Relaxed crystal structures

BiSb2O6 (C2/c), relaxed in r2SCAN:
{"group": "C2/c", "cell": {"a": 36.247, "b": 4.899, "c": 5.471, "beta": 104.74}, "sites": [["Sb", "4e", 0, 0.2893, 0.25], ["Bi", "8f", 0.3333, 0.2615, 0.2476], ["Sb", "8f", 0.0833, 0.2472, 0.005], ["Sb", "4d", 0.25, 0.25, 0.5], ["O", "8f", 0.0634, 0.045, 0.6853], ["O", "8f", 0.3968, 0.0446, 0.6753], ["O", "8f", 0.7292, 0.0431, 0.6803], ["O", "8f", 0.0314, 0.414, 0.968], ["O", "8f", 0.365, 0.404, 0.9554], ["O", "8f", 0.699, 0.4094, 0.9644]]}

Bi3Ta4SbO16 (P2/c), relaxed in r2SCAN:
{"group": "P2/c", "cell": {"a": 23.651, "b": 4.983, "c": 5.631, "beta": 89.85}, "sites": [["Sb", "2e", 0, 0.1922, 0.25], ["Bi", "2f", 0.5, 0.2218, 0.25], ["Bi", "4g", 0.2502, 0.2781, 0.2505], ["Ta", "4g", 0.1253, 0.2522, 0.6312], ["Ta", "4g", 0.6249, 0.25, 0.6349], ["O", "4g", 0.1514, 0.0153, 0.3457], ["O", "4g", 0.0998, 0.5019, 0.361], ["O", "4g", 0.6521, 0.0071, 0.355], ["O", "4g", 0.5976, 0.4951, 0.3573], ["O", "4g", 0.0476, 0.083, 0.5793], ["O", "4g", 0.202, 0.4074, 0.5898], ["O", "4g", 0.5489, 0.087, 0.5846], ["O", "4g", 0.7008, 0.4139, 0.584]]}

Bi3SnTa3WO16 (P-1), relaxed in r2SCAN:
{"group": "P-1", "cell": {"a": 23.65, "b": 4.984, "c": 5.641, "alpha": 89.73, "beta": 89.74, "gamma": 90.1}, "sites": [["Sn", "2i", -0.0008, 0.2189, 0.2365], ["Bi", "2i", 0.5002, 0.2218, 0.2491], ["Bi", "2i", 0.2498, 0.2812, 0.2499], ["Bi", "2i", 0.2504, 0.7176, 0.7477], ["W", "2i", 0.1238, 0.247, 0.6396], ["Ta", "2i", 0.125, 0.7579, 0.1465], ["Ta", "2i", 0.6245, 0.2519, 0.6358], ["Ta", "2i", 0.6249, 0.7525, 0.1355], ["O", "2i", 0.1531, 0.0143, 0.3606], ["O", "2i", 0.152, 0.9971, 0.8505], ["O", "2i", 0.1045, 0.4962, 0.3712], ["O", "2i", 0.1048, 0.4939, 0.8584], ["O", "2i", 0.6519, 0.0106, 0.3528], ["O", "2i", 0.6519, 0.9911, 0.8528], ["O", "2i", 0.5973, 0.498, 0.3595], ["O", "2i", 0.5974, 0.5025, 0.8599], ["O", "2i", 0.054, 0.0898, 0.5969], ["O", "2i", 0.0508, 0.9067, 0.09], ["O", "2i", 0.202, 0.3979, 0.5918], ["O", "2i", 0.2025, 0.6012, 0.0896], ["O", "2i", 0.5488, 0.0871, 0.5842], ["O", "2i", 0.5488, 0.913, 0.0842], ["O", "2i", 0.7004, 0.4169, 0.5844], ["O", "2i", 0.7003, 0.5847, 0.0855]]}

Bi3SnTa3WO16 (P-1), relaxed in r2SCAN:
{"group": "P-1", "cell": {"a": 11.816, "b": 7.53, "c": 7.533, "alpha": 82.92, "beta": 89.95, "gamma": 89.7}, "sites": [["Sn", "2i", -0.0017, 0.2318, 0.0126], ["Bi", "2i", 0.0018, 0.7382, 0.5177], ["Bi", "2i", 0.5022, 0.2637, 0.9915], ["Bi", "2i", 0.4999, 0.769, 0.4781], ["Ta", "2i", 0.253, 0.4369, 0.2057], ["Ta", "2i", 0.245, 0.9504, 0.6896], ["W", "2i", 0.2505, 0.446, 0.6969], ["Ta", "2i", 0.2471, 0.9432, 0.1864], ["O", "2i", 0.3069, 0.1824, 0.17], ["O", "2i", 0.3002, 0.6754, 0.6705], ["O", "2i", 0.304, 0.9192, 0.9259], ["O", "2i", 0.3081, 0.4202, 0.4422], ["O", "2i", 0.2075, 0.435, 0.9253], ["O", "2i", 0.1975, 0.9292, 0.4302], ["O", "2i", 0.2083, 0.6789, 0.1854], ["O", "2i", 0.1974, 0.1896, 0.6787], ["O", "2i", 0.1036, 0.3349, 0.2573], ["O", "2i", 0.0956, 0.8441, 0.7429], ["O", "2i", 0.1039, 0.5005, 0.5891], ["O", "2i", 0.1012, 0.9997, 0.0842], ["O", "2i", 0.4062, 0.4972, 0.0968], ["O", "2i", 0.3999, 0.9971, 0.5848], ["O", "2i", 0.3963, 0.3374, 0.7534], ["O", "2i", 0.4086, 0.8461, 0.241]]}

Bi12MnO20 (I222), relaxed in r2SCAN:
{"group": "I222", "cell": {"a": 10.214, "b": 10.138, "c": 10.243}, "sites": [["Mn", "2a", 0, 0, 0], ["Bi", "8k", 0.1766, 0.3187, 0.0174], ["Bi", "8k", 0.319, 0.0176, 0.1777], ["Bi", "8k", 0.0174, 0.1749, 0.319], ["O", "8k", 0.1349, 0.2509, 0.4889], ["O", "8k", 0.2451, 0.4892, 0.1312], ["O", "8k", 0.4873, 0.1337, 0.2479], ["O", "8k", 0.1959, 0.1966, 0.1975], ["O", "8k", 0.9067, 0.9047, 0.8878]]}

Bi3SnTa3WO16 (C2), relaxed in r2SCAN:
{"group": "C2", "cell": {"a": 11.281, "b": 9.956, "c": 11.826, "beta": 89.87}, "sites": [["Sn", "4c", 0.7448, 0.109, -0.0038], ["Bi", "2a", 0, 0.3891, 0], ["Bi", "2a", 0, 0.8882, 0], ["Bi", "2b", 0, 0.3609, 0.5], ["Bi", "2b", 0, 0.8604, 0.5], ["Bi", "4c", 0.7482, 0.1421, 0.5014], ["W", "4c", 0.9441, 0.125, 0.2494], ["Ta", "4c", 0.9409, 0.6251, 0.2499], ["Ta", "4c", 0.6946, 0.3742, 0.2464], ["Ta", "4c", 0.6947, 0.8823, 0.2501], ["O", "4c", 0.8052, 0.0092, 0.3043], ["O", "4c", 0.799, 0.5075, 0.3055], ["O", "4c", 0.0517, 0.4962, 0.3065], ["O", "4c", 0.0497, 0.0023, 0.3036], ["O", "4c", 0.8113, 0.2502, 0.2044], ["O", "4c", 0.8051, 0.7514, 0.2033], ["O", "4c", 0.0511, 0.2489, 0.2034], ["O", "4c", 0.0526, 0.7552, 0.1996], ["O", "4c", 0.9222, 0.0431, 0.1071], ["O", "4c", 0.9179, 0.5413, 0.1004], ["O", "4c", 0.6675, 0.4554, 0.0975], ["O", "4c", 0.6658, 0.9547, 0.1003], ["O", "4c", 0.9209, 0.2027, 0.4007], ["O", "4c", 0.9189, 0.705, 0.4048], ["O", "4c", 0.667, 0.2972, 0.4011], ["O", "4c", 0.6687, 0.7974, 0.4038]]}
